Relaxed structures from a DFT study of HiPr-amd adsorbed on Cu(111)

They can include metastable forms and reference structures, such as a clean host or a free molecule. Learned potentials proposed many of the starting structures, and made any amorphous part.

A slab (C8Cu100H18N2), relaxed in rev-vdW-DF2 with the first 50 atoms held:
128
Lattice="12.7551 0 0 -6.3776 11.0463 0 0 0 25" pbc="T T F"
Cu 1.275 0.736 6
Cu 3.826 0.736 6
Cu 6.378 0.736 6
Cu 8.929 0.736 6
Cu 11.48 0.736 6
Cu 0 2.946 6
Cu 2.551 2.946 6
Cu 5.102 2.946 6
Cu 7.653 2.946 6
Cu 10.204 2.946 6
Cu -1.276 5.155 6
Cu 1.275 5.155 6
Cu 3.826 5.155 6
Cu 6.378 5.155 6
Cu 8.929 5.155 6
Cu -2.551 7.364 6
Cu 0 7.364 6
Cu 2.551 7.364 6
Cu 5.102 7.364 6
Cu 7.653 7.364 6
Cu -3.827 9.573 6
Cu -1.276 9.573 6
Cu 1.275 9.573 6
Cu 3.826 9.573 6
Cu 6.378 9.573 6
Cu 0 0 8.083
Cu 2.551 0 8.083
Cu 5.102 0 8.083
Cu 7.653 0 8.083
Cu 10.204 0 8.083
Cu -1.276 2.209 8.083
Cu 1.276 2.209 8.083
Cu 3.826 2.209 8.083
Cu 6.378 2.209 8.083
Cu 8.929 2.209 8.083
Cu -2.551 4.418 8.083
Cu 0 4.418 8.083
Cu 2.551 4.418 8.083
Cu 5.102 4.418 8.083
Cu 7.653 4.418 8.083
Cu -3.827 6.628 8.083
Cu -1.276 6.628 8.083
Cu 1.275 6.628 8.083
Cu 3.826 6.628 8.083
Cu 6.378 6.628 8.083
Cu -5.102 8.837 8.083
Cu -2.551 8.837 8.083
Cu 0 8.837 8.083
Cu 2.551 8.837 8.083
Cu 5.102 8.837 8.083
Cu -0.008 1.481 10.142
Cu 5.105 1.478 10.145
Cu 10.198 1.476 10.15
Cu -1.278 3.687 10.149
Cu -0.006 5.89 10.145
Cu 2.546 5.89 10.137
Cu 5.103 5.889 10.135
Cu -3.828 8.096 10.145
Cu -1.281 8.102 10.15
Cu 1.268 8.104 10.146
Cu 3.826 8.104 10.143
Cu 6.379 8.1 10.144
Cu -5.103 10.306 10.133
Cu -2.556 10.313 10.143
Cu -0.004 10.313 10.15
Cu 5.101 10.312 10.147
Cu 2.55 1.503 10.191
Cu 7.652 1.476 10.152
Cu 1.298 3.665 10.204
Cu 3.798 3.662 10.2
Cu 6.369 3.683 10.15
Cu 8.924 3.684 10.152
Cu -2.555 5.892 10.153
Cu 7.652 5.891 10.15
Cu 2.548 10.312 10.151
Cu 1.245 0.713 12.144
Cu 3.845 0.733 12.178
Cu 6.379 0.739 12.217
Cu 8.922 0.74 12.218
Cu 11.463 0.736 12.21
Cu 5.105 2.946 12.219
Cu 7.648 2.95 12.219
Cu -0.028 2.952 12.206
Cu 10.192 2.95 12.218
Cu -1.285 5.161 12.217
Cu 1.259 5.18 12.194
Cu 3.833 5.178 12.167
Cu 6.374 5.159 12.207
Cu 8.921 5.159 12.219
Cu -2.559 7.367 12.219
Cu -0.012 7.372 12.214
Cu 2.545 7.373 12.191
Cu 5.101 7.371 12.2
Cu 7.648 7.366 12.216
Cu -3.832 9.567 12.194
Cu -1.28 9.573 12.213
Cu 1.269 9.578 12.213
Cu 3.821 9.578 12.21
Cu 6.366 9.566 12.211
Cu 2.54 2.98 12.582
H 1.707 0.895 14.039
H 2.768 5.13 14.224
N 2.408 2.721 14.645
H 3.013 7.585 14.664
H 3.978 0.547 14.946
H 5.244 6.287 14.898
C 1.966 1.359 15.023
N 2.867 4.911 15.229
H -0.095 1.966 15.307
H -3.64 10.443 15.491
C 3.069 0.445 15.562
C 2.684 3.616 15.569
C 2.781 7.304 15.707
H 0.253 0.289 15.784
C 0.647 1.317 15.798
H 1.688 7.255 15.81
C 4.961 6.03 15.932
C 3.436 5.973 16.066
H 5.423 5.06 16.172
H 3.165 8.106 16.354
H 3.343 0.639 16.608
H 5.381 6.794 16.603
H 0.738 1.628 16.848
C 2.803 3.326 17.047
H 3.178 5.741 17.11
H 2.62 2.281 17.28
H 3.815 3.579 17.396
H 2.089 3.94 17.615

A slab (C8Cu100H18N2), relaxed in rev-vdW-DF2 with the first 50 atoms held:
128
Lattice="12.7551 0 0 -6.3776 11.0463 0 0 0 25" pbc="T T F"
Cu 1.275 0.736 6
Cu 3.826 0.736 6
Cu 6.378 0.736 6
Cu 8.929 0.736 6
Cu 11.48 0.736 6
Cu 0 2.946 6
Cu 2.551 2.946 6
Cu 5.102 2.946 6
Cu 7.653 2.946 6
Cu 10.204 2.946 6
Cu -1.276 5.155 6
Cu 1.275 5.155 6
Cu 3.826 5.155 6
Cu 6.378 5.155 6
Cu 8.929 5.155 6
Cu -2.551 7.364 6
Cu 0 7.364 6
Cu 2.551 7.364 6
Cu 5.102 7.364 6
Cu 7.653 7.364 6
Cu -3.827 9.573 6
Cu -1.276 9.573 6
Cu 1.275 9.573 6
Cu 3.826 9.573 6
Cu 6.378 9.573 6
Cu 0 0 8.083
Cu 2.551 0 8.083
Cu 5.102 0 8.083
Cu 7.653 0 8.083
Cu 10.204 0 8.083
Cu -1.276 2.209 8.083
Cu 1.276 2.209 8.083
Cu 3.826 2.209 8.083
Cu 6.378 2.209 8.083
Cu 8.929 2.209 8.083
Cu -2.551 4.418 8.083
Cu 0 4.418 8.083
Cu 2.551 4.418 8.083
Cu 5.102 4.418 8.083
Cu 7.653 4.418 8.083
Cu -3.827 6.628 8.083
Cu -1.276 6.628 8.083
Cu 1.275 6.628 8.083
Cu 3.826 6.628 8.083
Cu 6.378 6.628 8.083
Cu -5.102 8.837 8.083
Cu -2.551 8.837 8.083
Cu 0 8.837 8.083
Cu 2.551 8.837 8.083
Cu 5.102 8.837 8.083
Cu 2.548 1.478 10.138
Cu 5.104 1.476 10.147
Cu 7.653 1.474 10.15
Cu 10.203 1.468 10.145
Cu 3.822 3.686 10.146
Cu 6.376 3.685 10.15
Cu 8.929 3.684 10.142
Cu -2.558 5.892 10.135
Cu 0.006 5.893 10.143
Cu 2.551 5.889 10.148
Cu 7.644 5.894 10.146
Cu -3.832 8.099 10.145
Cu -1.277 8.1 10.148
Cu 1.277 8.103 10.149
Cu -5.108 10.309 10.136
Cu -2.552 10.309 10.145
Cu 5.102 10.315 10.149
Cu -0.009 1.506 10.2
Cu -1.253 3.667 10.194
Cu 1.246 3.669 10.205
Cu 5.099 5.893 10.152
Cu 3.826 8.102 10.152
Cu 6.373 8.1 10.15
Cu -0.001 10.311 10.151
Cu 2.55 10.309 10.151
Cu -1.289 5.188 12.149
Cu 1.28 0.72 12.167
Cu 3.826 0.736 12.194
Cu 6.374 0.739 12.214
Cu 8.918 0.732 12.216
Cu 11.464 0.73 12.217
Cu 2.568 2.945 12.197
Cu 5.104 2.95 12.215
Cu 7.644 2.948 12.213
Cu 10.181 2.93 12.179
Cu 1.283 5.175 12.206
Cu 3.825 5.159 12.216
Cu 6.372 5.159 12.218
Cu 8.915 5.16 12.195
Cu -2.562 7.375 12.212
Cu -0.001 7.377 12.211
Cu 2.55 7.371 12.217
Cu 5.098 7.367 12.218
Cu 7.646 7.366 12.217
Cu -3.831 9.569 12.199
Cu -1.279 9.575 12.211
Cu 1.271 9.576 12.217
Cu 3.822 9.573 12.218
Cu 6.37 9.574 12.207
Cu 0.024 2.934 12.588
H -1.332 4.708 14.064
H 1.762 1.625 14.235
H 3.727 0.14 14.669
N -0.137 3.153 14.655
H 9.931 2.941 14.896
H -4.908 9.934 14.873
C -1.083 4.229 15.041
N 1.509 1.634 15.236
H 0.49 5.684 15.363
H 9.593 4.571 15.518
C 0.483 2.447 15.575
C 10.315 3.74 15.552
C 3.598 0.464 15.717
H 4.123 1.422 15.843
C -0.449 5.366 15.844
H -1.132 6.23 15.845
C -4.997 10.3 15.91
C 2.117 0.588 16.065
H 6.686 10.402 16.136
H -2.301 10.753 16.354
H 10.334 3.353 16.581
H -4.569 9.539 16.579
H -0.232 5.108 16.89
H 2.045 0.916 17.113
C 0.157 2.47 17.051
H -0.653 3.155 17.285
H -0.142 1.465 17.381
H 1.043 2.765 17.633

A slab (C8Cu100H18N2), relaxed in rev-vdW-DF2 with the first 50 atoms held:
128
Lattice="12.7551 0 0 -6.3776 11.0463 0 0 0 25" pbc="T T F"
Cu 1.275 0.736 6
Cu 3.826 0.736 6
Cu 6.378 0.736 6
Cu 8.929 0.736 6
Cu 11.48 0.736 6
Cu 0 2.946 6
Cu 2.551 2.946 6
Cu 5.102 2.946 6
Cu 7.653 2.946 6
Cu 10.204 2.946 6
Cu -1.276 5.155 6
Cu 1.275 5.155 6
Cu 3.826 5.155 6
Cu 6.378 5.155 6
Cu 8.929 5.155 6
Cu -2.551 7.364 6
Cu 0 7.364 6
Cu 2.551 7.364 6
Cu 5.102 7.364 6
Cu 7.653 7.364 6
Cu -3.827 9.573 6
Cu -1.276 9.573 6
Cu 1.275 9.573 6
Cu 3.826 9.573 6
Cu 6.378 9.573 6
Cu 0 0 8.083
Cu 2.551 0 8.083
Cu 5.102 0 8.083
Cu 7.653 0 8.083
Cu 10.204 0 8.083
Cu -1.276 2.209 8.083
Cu 1.276 2.209 8.083
Cu 3.826 2.209 8.083
Cu 6.378 2.209 8.083
Cu 8.929 2.209 8.083
Cu -2.551 4.418 8.083
Cu 0 4.418 8.083
Cu 2.551 4.418 8.083
Cu 5.102 4.418 8.083
Cu 7.653 4.418 8.083
Cu -3.827 6.628 8.083
Cu -1.276 6.628 8.083
Cu 1.275 6.628 8.083
Cu 3.826 6.628 8.083
Cu 6.378 6.628 8.083
Cu -5.102 8.837 8.083
Cu -2.551 8.837 8.083
Cu 0 8.837 8.083
Cu 2.551 8.837 8.083
Cu 5.102 8.837 8.083
Cu 0 1.471 10.137
Cu 7.649 1.478 10.144
Cu 10.203 1.478 10.146
Cu -1.285 3.69 10.135
Cu 6.377 3.685 10.139
Cu 8.925 3.687 10.148
Cu -2.558 5.893 10.149
Cu -0.009 5.891 10.139
Cu 2.551 5.895 10.141
Cu 5.106 5.893 10.141
Cu -3.827 8.105 10.147
Cu -1.282 8.102 10.143
Cu 1.273 8.096 10.148
Cu -5.103 10.307 10.139
Cu -0.003 10.309 10.139
Cu 2.551 10.312 10.147
Cu 5.099 10.308 10.149
Cu 2.57 1.479 10.226
Cu 5.073 1.464 10.19
Cu 1.291 3.672 10.168
Cu 3.812 3.677 10.169
Cu 7.652 5.894 10.152
Cu 3.825 8.101 10.153
Cu 6.376 8.099 10.15
Cu -2.56 10.345 10.199
Cu 1.239 0.706 12.179
Cu 6.387 0.734 12.177
Cu 8.93 0.74 12.205
Cu 11.462 0.735 12.21
Cu -0.043 2.949 12.156
Cu 5.132 2.97 12.182
Cu 7.655 2.954 12.211
Cu 10.189 2.951 12.217
Cu -1.285 5.16 12.212
Cu 1.26 5.188 12.181
Cu 3.832 5.188 12.191
Cu 6.375 5.164 12.22
Cu 8.923 5.158 12.221
Cu -2.561 7.362 12.208
Cu -0.009 7.366 12.215
Cu 2.547 7.368 12.223
Cu 5.099 7.369 12.22
Cu 7.646 7.363 12.218
Cu -3.849 9.562 12.206
Cu -1.274 9.56 12.185
Cu 1.278 9.567 12.196
Cu 3.82 9.575 12.218
Cu 6.362 9.565 12.216
Cu 2.547 2.955 12.302
Cu 3.825 0.724 12.509
H 0.487 2.918 14.254
H 0.129 10.953 14.355
N 2.569 3.017 14.477
H -1.946 9.478 14.529
H 2.735 4.03 14.552
N 3.95 1.142 14.692
H 1.273 0.605 14.804
C 3.647 2.325 15.11
C 1.195 2.763 15.096
C 6.264 0.377 15.326
H 6.637 1.411 15.294
C -2.121 9.906 15.532
C 4.767 0.297 15.603
C 1.019 1.339 15.587
H -3.201 9.851 15.734
H 1.001 4.828 15.754
H -0.038 1.191 15.852
H 4.492 4.117 15.879
H 0.441 10.87 16.1
C 4.322 3.082 16.221
C 0.874 3.809 16.155
H -1.589 9.282 16.264
H 1.631 1.125 16.477
H 5.288 2.656 16.509
H -0.178 3.706 16.46
H 4.588 0.652 16.634
H 3.676 3.142 17.112
H 1.499 3.7 17.055

A slab (C8Cu100H18N2), relaxed in rev-vdW-DF2 with the first 50 atoms held:
128
Lattice="12.7551 0 0 -6.3776 11.0463 0 0 0 25" pbc="T T F"
Cu 1.275 0.736 6
Cu 3.826 0.736 6
Cu 6.378 0.736 6
Cu 8.929 0.736 6
Cu 11.48 0.736 6
Cu 0 2.946 6
Cu 2.551 2.946 6
Cu 5.102 2.946 6
Cu 7.653 2.946 6
Cu 10.204 2.946 6
Cu -1.276 5.155 6
Cu 1.275 5.155 6
Cu 3.826 5.155 6
Cu 6.378 5.155 6
Cu 8.929 5.155 6
Cu -2.551 7.364 6
Cu 0 7.364 6
Cu 2.551 7.364 6
Cu 5.102 7.364 6
Cu 7.653 7.364 6
Cu -3.827 9.573 6
Cu -1.276 9.573 6
Cu 1.275 9.573 6
Cu 3.826 9.573 6
Cu 6.378 9.573 6
Cu 0 0 8.083
Cu 2.551 0 8.083
Cu 5.102 0 8.083
Cu 7.653 0 8.083
Cu 10.204 0 8.083
Cu -1.276 2.209 8.083
Cu 1.276 2.209 8.083
Cu 3.826 2.209 8.083
Cu 6.378 2.209 8.083
Cu 8.929 2.209 8.083
Cu -2.551 4.418 8.083
Cu 0 4.418 8.083
Cu 2.551 4.418 8.083
Cu 5.102 4.418 8.083
Cu 7.653 4.418 8.083
Cu -3.827 6.628 8.083
Cu -1.276 6.628 8.083
Cu 1.275 6.628 8.083
Cu 3.826 6.628 8.083
Cu 6.378 6.628 8.083
Cu -5.102 8.837 8.083
Cu -2.551 8.837 8.083
Cu 0 8.837 8.083
Cu 2.551 8.837 8.083
Cu 5.102 8.837 8.083
Cu 2.551 1.475 10.148
Cu 5.097 1.47 10.139
Cu 7.651 1.472 10.15
Cu 1.271 3.68 10.145
Cu 6.376 3.687 10.142
Cu 8.929 3.685 10.149
Cu -0.003 5.893 10.142
Cu 7.649 5.896 10.144
Cu -1.283 8.103 10.149
Cu 1.268 8.102 10.132
Cu 3.834 8.104 10.137
Cu 6.377 8.098 10.148
Cu -2.555 10.308 10.15
Cu -0.006 10.31 10.147
Cu 2.549 10.312 10.149
Cu 5.105 10.314 10.148
Cu -0.002 1.473 10.151
Cu 10.202 1.474 10.153
Cu -1.279 3.684 10.153
Cu 3.819 3.711 10.2
Cu -2.553 5.894 10.152
Cu 2.57 5.872 10.185
Cu 5.069 5.879 10.204
Cu -3.829 8.102 10.152
Cu -5.103 10.311 10.152
Cu 2.548 7.396 12.14
Cu 1.268 0.733 12.218
Cu 3.819 0.733 12.209
Cu 6.377 0.729 12.216
Cu 8.924 0.738 12.22
Cu 11.474 0.739 12.217
Cu -0.014 2.944 12.218
Cu 2.522 2.932 12.202
Cu 5.116 2.92 12.161
Cu 7.659 2.944 12.206
Cu 10.199 2.948 12.218
Cu -1.287 5.16 12.219
Cu 1.244 5.151 12.19
Cu 6.392 5.163 12.188
Cu 8.927 5.159 12.215
Cu -2.556 7.369 12.22
Cu -0.008 7.368 12.201
Cu 5.106 7.386 12.209
Cu 7.652 7.37 12.216
Cu -3.83 9.575 12.218
Cu -1.282 9.575 12.22
Cu 1.265 9.58 12.206
Cu 3.827 9.586 12.206
Cu 6.376 9.579 12.218
Cu 3.797 5.167 12.535
H 5.013 3.367 14.116
H 2.07 6.488 14.118
N 3.949 5.05 14.596
H 1.461 8.465 14.677
N 2.464 6.746 15.037
C 4.765 3.904 15.063
H 6.615 5.05 15.073
H 3.845 9.063 15.131
H 3.041 2.616 15.316
C 3.461 5.932 15.446
H 6.782 3.363 15.599
C 1.976 8.035 15.559
C 6.133 4.251 15.658
C 3.955 2.887 15.866
C 3.084 9.021 15.926
H 4.549 1.971 16.006
H 2.651 10.027 16.026
H 0.119 7.187 16.307
C 0.911 7.87 16.646
H 6.091 4.564 16.709
H 3.66 3.252 16.861
C 3.949 6.104 16.863
H 4.895 6.666 16.865
H 0.452 8.847 16.862
H 3.579 8.777 16.876
H 4.137 5.136 17.335
H 3.219 6.645 17.47
H 1.326 7.479 17.586
